Relaxed structures from a DFT study of interstitial Au at the intrinsic stacking fault on (111) in Ge (Fd-3m)

They can include metastable forms, forms that only their symmetry keeps from distorting, and reference structures, such as a clean host or a free molecule. Many lattices were held, and may come from another functional. Learned potentials proposed many of the starting structures, and made any amorphous part.

A periodic cell with the fault and a point defect at one site (1 Au and 192 Ge atoms, charge +1), relaxed in r2SCAN:
193
Lattice="12.0491 -6.9566 0 0 13.9131 0 0 0 26.2725" pbc="T T T"
Ge 10.035 -3.477 2.424
Ge 0.001 0.001 2.419
Ge 4.015 0.002 2.437
Ge 8.028 0.001 2.418
Ge 12.044 0.002 2.425
Ge 2.01 3.476 2.437
Ge 6.021 3.477 2.437
Ge 10.044 3.479 2.425
Ge 4.015 6.952 2.418
Ge 8.035 6.959 2.425
Ge 2.007 10.429 2.424
Ge 6.024 10.429 2.424
Ge 8.033 -4.638 3.248
Ge 12.044 -4.638 3.235
Ge 6.025 -1.165 3.235
Ge 10.034 -1.156 3.234
Ge 8.037 2.319 3.236
Ge 2.004 5.8 3.235
Ge 6.027 5.801 3.235
Ge 10.046 5.8 3.235
Ge 0 9.275 3.248
Ge 4.016 9.267 3.234
Ge 2.006 12.749 3.235
Ge 4.016 2.319 3.274
Ge 8.032 -4.638 5.708
Ge 12.036 -4.643 5.69
Ge 6.035 -1.168 5.69
Ge 10.031 -1.154 5.69
Ge 4.017 2.319 5.749
Ge 8.045 2.313 5.691
Ge 2.006 5.81 5.69
Ge 6.025 5.811 5.691
Ge 10.05 5.802 5.691
Ge 0 9.275 5.709
Ge 4.016 9.264 5.69
Ge 1.997 12.745 5.69
Ge 8.037 -2.32 6.528
Ge 12.043 -2.315 6.479
Ge 1.985 1.146 6.512
Ge 6.049 1.145 6.515
Ge 10.045 1.157 6.529
Ge 8.037 4.641 6.479
Ge 12.045 4.636 6.528
Ge 4.016 4.666 6.515
Ge 2.009 8.12 6.528
Ge 6.025 8.121 6.529
Ge 10.038 8.114 6.528
Ge 4.016 11.587 6.479
Ge 11.943 -2.264 8.922
Ge 8.127 4.692 8.923
Ge 4.01 11.475 8.922
Ge 10.029 -5.792 8.987
Ge 8.029 -2.33 8.987
Ge 1.856 1.072 8.964
Ge 6.178 1.06 8.967
Ge 10.056 1.168 8.988
Ge 12.048 4.625 8.987
Ge 4.008 4.822 8.968
Ge 1.996 8.119 8.987
Ge 6.04 8.125 8.988
Au 4.015 2.319 9.482
Ge 6.036 -3.484 9.827
Ge 10.02 -3.488 9.826
Ge 10.055 3.473 9.826
Ge 0.001 6.97 9.827
Ge 8.035 6.972 9.826
Ge 1.99 10.422 9.826
Ge 4.025 -0.195 9.855
Ge 8.129 -0.05 9.889
Ge 1.843 3.584 9.855
Ge 6.185 3.572 9.858
Ge 11.962 6.907 9.888
Ge 4.021 7.067 9.889
Ge 6.024 -3.479 12.304
Ge 10.042 -3.475 12.304
Ge 4.018 -0.035 12.319
Ge 8.044 -0.005 12.347
Ge 1.979 3.498 12.319
Ge 6.056 3.497 12.322
Ge 10.042 3.481 12.304
Ge -0.001 6.956 12.304
Ge 4.017 6.97 12.348
Ge 8.036 6.957 12.304
Ge 12.04 6.951 12.347
Ge 2.011 10.434 12.304
Ge 10.032 -5.789 13.141
Ge 8.031 -2.33 13.142
Ge 2.012 1.162 13.116
Ge 6.021 1.162 13.118
Ge 10.05 1.167 13.142
Ge 4.016 4.634 13.118
Ge 1.997 8.121 13.142
Ge 6.035 8.121 13.142
Ge 0.002 11.583 13.141
Ge 12.029 -2.307 13.156
Ge 8.054 4.65 13.156
Ge 4.016 11.571 13.156
Ge 10.038 -5.794 15.615
Ge 8.032 -2.323 15.616
Ge 12.041 -2.314 15.625
Ge 2.01 1.161 15.597
Ge 6.024 1.16 15.599
Ge 10.045 1.163 15.616
Ge 4.016 4.637 15.599
Ge 8.041 4.642 15.625
Ge 2.004 8.118 15.616
Ge 6.029 8.118 15.616
Ge 0.001 11.59 15.615
Ge 4.017 11.585 15.625
Ge 6.028 -3.48 16.44
Ge 10.039 -3.478 16.44
Ge 0.002 0.001 16.423
Ge 4.017 0 16.422
Ge 8.034 0.001 16.424
Ge 2.009 3.479 16.422
Ge 6.026 3.479 16.422
Ge 10.045 3.479 16.44
Ge 0 6.96 16.44
Ge 4.018 6.957 16.424
Ge 8.035 6.96 16.44
Ge 2.007 10.434 16.44
Ge 6.024 -3.479 18.893
Ge 10.039 -3.479 18.892
Ge 0 0 18.881
Ge 4.015 0 18.879
Ge 8.031 0 18.881
Ge 2.008 3.477 18.879
Ge 6.023 3.477 18.879
Ge 10.041 3.477 18.892
Ge -0.001 6.957 18.893
Ge 4.015 6.955 18.882
Ge 8.032 6.957 18.892
Ge 2.006 10.434 18.892
Ge 8.032 -4.638 19.706
Ge 2.009 -1.158 19.698
Ge 6.023 -1.157 19.698
Ge 10.039 -1.159 19.701
Ge 0.001 2.319 19.698
Ge 4.015 2.319 19.694
Ge 8.03 2.319 19.698
Ge 2.009 5.795 19.698
Ge 6.023 5.795 19.698
Ge 10.042 5.798 19.701
Ge 0 9.275 19.706
Ge 4.016 9.274 19.701
Ge 2.008 -1.158 22.156
Ge 6.022 -1.158 22.155
Ge 10.039 -1.16 22.159
Ge 0 2.318 22.156
Ge 4.015 2.318 22.152
Ge 8.029 2.318 22.156
Ge 12.047 2.318 22.16
Ge 2.008 5.795 22.156
Ge 6.022 5.795 22.156
Ge 10.04 5.797 22.159
Ge 4.015 9.274 22.159
Ge 8.031 9.275 22.16
Ge 10.041 -5.797 22.97
Ge 4.015 -2.318 22.973
Ge 8.03 -2.318 22.97
Ge 2.009 1.16 22.971
Ge 6.021 1.16 22.971
Ge 10.039 1.16 22.97
Ge 0 4.637 22.973
Ge 4.015 4.635 22.971
Ge 8.031 4.637 22.973
Ge 2.007 8.114 22.97
Ge 6.024 8.114 22.97
Ge 0 11.595 22.97
Ge 10.04 -5.797 25.426
Ge 4.015 -2.318 25.432
Ge 8.03 -2.319 25.426
Ge 2.009 1.16 25.428
Ge 6.021 1.16 25.428
Ge 10.038 1.16 25.426
Ge 0 4.636 25.432
Ge 4.015 4.634 25.428
Ge 8.03 4.636 25.432
Ge 2.006 8.114 25.426
Ge 6.023 8.114 25.426
Ge 0 11.594 25.426
Ge 10.038 -3.478 26.24
Ge 0.001 0 26.237
Ge 4.015 0.003 26.249
Ge 8.03 0 26.237
Ge 12.047 0.001 26.241
Ge 2.01 3.476 26.249
Ge 6.021 3.476 26.249
Ge 10.042 3.478 26.241
Ge 4.015 6.954 26.236
Ge 8.033 6.958 26.241
Ge 2.007 10.432 26.241
Ge 6.024 10.432 26.24

A periodic cell with the fault and a point defect at one site (1 Au and 192 Ge atoms, charge +1), relaxed in r2SCAN:
193
Lattice="12.0491 -6.9566 0 0 13.9131 0 0 0 26.2725" pbc="T T T"
Ge 10.031 -3.474 2.419
Ge 4.019 -0.02 2.408
Ge 8.039 -0.004 2.432
Ge 12.04 0.005 2.42
Ge 1.966 3.502 2.404
Ge 6.042 3.485 2.408
Ge 10.038 3.48 2.425
Ge 4.021 6.959 2.427
Ge 8.045 6.966 2.415
Ge 2.005 10.418 2.415
Ge 6.021 10.435 2.425
Ge 0 13.907 2.427
Ge 3.992 2.332 3.118
Ge 8.029 -4.633 3.244
Ge 12.03 -4.641 3.235
Ge 6.031 -1.16 3.247
Ge 8.037 2.314 3.247
Ge 12.043 2.319 3.244
Ge 2.002 5.815 3.236
Ge 6.042 5.803 3.225
Ge 10.042 5.796 3.247
Ge 4.017 9.275 3.247
Ge 2.012 12.735 3.225
Ge 10.048 -1.164 3.256
Ge 4.092 2.275 5.548
Ge 12.027 -4.658 5.691
Ge 8.035 -4.628 5.703
Ge 6.054 -1.173 5.705
Ge 10.074 -1.179 5.719
Ge 8.059 2.299 5.705
Ge 12.041 2.311 5.703
Ge 2.015 5.823 5.692
Ge 6.158 5.828 5.679
Ge 10.064 5.795 5.707
Ge 4.028 9.254 5.706
Ge 2.048 12.619 5.679
Ge 1.933 1.011 6.437
Ge 4.107 4.772 6.439
Ge 8.058 -2.321 6.538
Ge 6.05 1.145 6.514
Ge 10.056 1.139 6.538
Ge 2.003 8.132 6.527
Ge 6.042 8.125 6.537
Ge 10.023 8.112 6.527
Ge 0.001 11.574 6.538
Ge 0.041 4.613 6.55
Ge 8.09 4.608 6.551
Ge 4.072 11.559 6.551
Au 3.017 2.888 7.78
Ge 8.012 -2.296 8.994
Ge 12.015 -2.301 9.017
Ge 5.974 1.187 8.983
Ge 10.008 1.163 8.994
Ge 8.047 4.643 9.007
Ge 12.028 4.627 8.995
Ge 6.021 8.136 8.994
Ge 9.978 8.148 8.984
Ge 1.948 8.151 8.984
Ge 4.018 11.577 9.007
Ge 1.906 1.014 9.087
Ge 4.088 4.794 9.082
Ge 6.029 -3.471 9.832
Ge 10.009 -3.456 9.832
Ge 4.001 -0.028 9.846
Ge 7.992 0.022 9.816
Ge 12.012 0.016 9.832
Ge 6.04 3.503 9.845
Ge 10.036 3.469 9.832
Ge 8.005 6.959 9.832
Ge 1.993 10.456 9.832
Ge 11.908 6.923 9.859
Ge 3.974 7.092 9.858
Ge 1.922 3.53 9.99
Ge 6.032 -3.479 12.306
Ge 10.038 -3.478 12.306
Ge 4.027 -0.013 12.319
Ge 8.026 0.004 12.295
Ge 12.047 0.004 12.306
Ge 6.042 3.476 12.317
Ge 10.046 3.473 12.306
Ge 4.008 6.977 12.328
Ge 8.028 6.954 12.308
Ge 12.027 6.953 12.329
Ge 2.008 10.44 12.308
Ge 2.034 3.465 12.432
Ge 8.033 -2.312 13.13
Ge 12.038 -2.313 13.142
Ge 6.026 1.158 13.141
Ge 10.034 1.155 13.13
Ge 8.044 4.637 13.138
Ge 12.047 4.631 13.139
Ge 1.995 8.125 13.144
Ge 6.027 8.12 13.139
Ge 10.025 8.121 13.144
Ge 4.022 11.584 13.138
Ge 2.009 1.122 13.151
Ge 4.05 4.654 13.152
Ge 10.036 -5.794 15.616
Ge 8.032 -2.315 15.606
Ge 12.047 -2.317 15.617
Ge 2.007 1.148 15.623
Ge 6.022 1.161 15.614
Ge 10.037 1.159 15.605
Ge 4.027 4.645 15.624
Ge 8.038 4.639 15.612
Ge 2.003 8.119 15.616
Ge 6.026 8.118 15.613
Ge 0 11.592 15.613
Ge 4.019 11.59 15.612
Ge 6.029 -3.477 16.43
Ge 10.038 -3.475 16.43
Ge 4.02 -0.005 16.434
Ge 8.032 0.002 16.428
Ge 12.045 0.003 16.431
Ge 2.013 3.477 16.423
Ge 6.032 3.479 16.434
Ge 10.043 3.476 16.429
Ge 4.017 6.965 16.433
Ge 8.032 6.956 16.433
Ge 12.043 6.954 16.432
Ge 2.009 10.437 16.433
Ge 6.027 -3.479 18.884
Ge 10.04 -3.477 18.885
Ge 4.018 -0.002 18.887
Ge 8.032 0 18.882
Ge 12.047 0 18.885
Ge 2.01 3.477 18.88
Ge 6.028 3.478 18.887
Ge 10.042 3.476 18.884
Ge 4.016 6.958 18.885
Ge 8.032 6.956 18.887
Ge 12.047 6.955 18.885
Ge 2.009 10.435 18.887
Ge 8.034 -4.638 19.699
Ge 2.008 -1.159 19.698
Ge 6.027 -1.16 19.698
Ge 10.039 -1.159 19.696
Ge 0.001 2.319 19.693
Ge 4.019 2.318 19.697
Ge 8.036 2.318 19.698
Ge 2.008 5.796 19.693
Ge 6.024 5.798 19.698
Ge 10.041 5.795 19.697
Ge 0.002 9.275 19.699
Ge 4.018 9.276 19.697
Ge 0.001 2.32 22.15
Ge 2.007 5.795 22.15
Ge 8.034 -4.638 22.156
Ge 2.008 -1.16 22.154
Ge 6.025 -1.161 22.153
Ge 10.037 -1.157 22.152
Ge 4.018 2.318 22.155
Ge 8.034 2.319 22.154
Ge 6.024 5.798 22.155
Ge 10.043 5.797 22.152
Ge 0.001 9.274 22.156
Ge 4.017 9.274 22.152
Ge 10.045 -5.797 22.966
Ge 8.032 -2.319 22.969
Ge 12.046 -2.317 22.96
Ge 2.009 1.16 22.967
Ge 6.028 1.158 22.967
Ge 10.041 1.16 22.969
Ge 4.016 4.638 22.967
Ge 8.035 4.639 22.963
Ge 2.01 8.113 22.965
Ge 6.026 8.116 22.969
Ge 0.001 11.594 22.969
Ge 4.017 11.592 22.963
Ge 10.047 -5.796 25.422
Ge 8.031 -2.319 25.424
Ge 12.04 -2.314 25.414
Ge 2.008 1.159 25.424
Ge 6.03 1.156 25.424
Ge 10.04 1.161 25.425
Ge 4.017 4.638 25.424
Ge 8.039 4.642 25.417
Ge 2.01 8.11 25.421
Ge 6.027 8.116 25.425
Ge 0.001 11.592 25.425
Ge 4.016 11.587 25.417
Ge 6.024 -3.478 26.241
Ge 10.039 -3.477 26.236
Ge 0.003 -0.003 26.241
Ge 4.019 -0.007 26.225
Ge 8.037 -0.002 26.245
Ge 12.047 0.002 26.236
Ge 1.999 3.484 26.223
Ge 6.033 3.48 26.225
Ge 10.041 3.48 26.241
Ge 4.02 6.956 26.241
Ge 8.04 6.96 26.233
Ge 2.009 10.428 26.232
